Relaxed structures from a DFT study of the aqueous cleavage of the Si-H bond of SiH(SiH3)2-H (a cluster model of silicon) by HF with acetic acid; 3 further explicit waters, its parts already together

They can include metastable forms and fragments. Learned potentials proposed many of the starting structures.

The reactants' complex (2 C, 1 F, 19 H, 5 O and 3 Si atoms, singlet), relaxed in B3LYP-D4 in a continuum of water:
30
pbc="F F F"
Si -1.947 -1.82 -0.525
Si -1.582 0.399 -1.195
Si -1.27 0.486 -3.52
H -0.386 0.964 -0.522
F -0.165 3.183 1.662
C 2.369 -1.457 -1.633
C 2.07 -0.719 -0.362
O 1.327 -1.409 0.482
O 2.459 0.428 -0.144
O -1.781 1.057 2.424
O 0.5 -0.364 2.766
O 1.822 1.891 2.038
H -3.318 -2.229 -0.937
H -0.981 -2.733 -1.188
H -1.837 -1.987 0.947
H -2.759 1.232 -0.825
H -0.1 -0.344 -3.909
H -1.033 1.879 -3.986
H -2.47 -0.043 -4.223
H 0.713 2.644 1.799
H 3.143 -0.936 -2.208
H 2.674 -2.49 -1.414
H 1.442 -1.505 -2.229
H 1.071 -0.92 1.326
H -1.341 1.89 2.154
H -2.25 1.275 3.244
H 0.464 -1 3.496
H -0.399 0.057 2.706
H 1.479 1.141 2.578
H 2.085 1.429 1.199

The products' complex (2 C, 1 F, 19 H, 5 O and 3 Si atoms, singlet), relaxed in B3LYP-D4 in a continuum of water:
30
pbc="F F F"
Si -0.216 -1.585 0.637
Si 0.994 0.344 1.208
Si 1.422 0.664 3.492
H 1.978 -2.68 2.983
F 2.521 0.046 0.54
C -2.039 -0.538 -3.206
C -0.742 0.06 -2.748
O -0.651 1.13 -2.149
O 0.318 -0.665 -3.056
O -2.551 1.757 -0.221
O 2.645 0.249 -2.251
O -1.283 0.986 2.057
H -1.367 -1.266 -0.245
H -0.743 -2.22 1.873
H 0.65 -2.572 -0.061
H 0.638 1.578 0.478
H 2.836 0.341 3.822
H 0.542 -0.212 4.307
H 1.17 2.078 3.88
H 2.71 0.2 -1.277
H -2.071 -0.507 -4.307
H -2.095 -1.593 -2.902
H -2.887 0.025 -2.798
H -1.922 1.588 -0.96
H -1.805 1.272 1.263
H -2.73 2.709 -0.253
H 1.179 -0.244 -2.727
H 2.784 1.186 -2.464
H 2.569 -2.501 2.538
H -1.854 0.373 2.545

An intermediate (2 C, 1 F, 19 H, 5 O and 3 Si atoms, singlet), relaxed in B3LYP-D4 in a continuum of water:
30
pbc="F F F"
Si 0.944 -2.125 1.453
Si -0.583 -2.339 -0.318
Si -1.503 -0.554 -1.533
H -1.795 -2.281 0.712
F 0.85 -2.47 -1.571
C 0.516 3.313 -0.591
C 1.114 1.941 -0.639
O 0.846 1.062 0.197
O 1.917 1.707 -1.639
O -0.851 1.501 1.995
O 2.753 -0.709 -1.833
O -2.485 -0.389 2.254
H 2.352 -1.827 1.071
H 0.981 -3.413 2.212
H 0.522 -1.089 2.435
H -0.961 -3.721 -0.736
H -2.632 -1.07 -2.368
H -0.579 0.141 -2.471
H -2.099 0.484 -0.648
H 2.234 0.725 -1.675
H 1.075 4.018 -1.218
H -0.518 3.239 -0.968
H 0.47 3.667 0.448
H -0.149 1.321 1.235
H -1.523 0.696 2.089
H -1.362 2.291 1.742
H 3.132 -0.844 -2.715
H 2.024 -1.384 -1.746
H -2.245 -1.15 1.666
H -2.446 -0.745 3.157
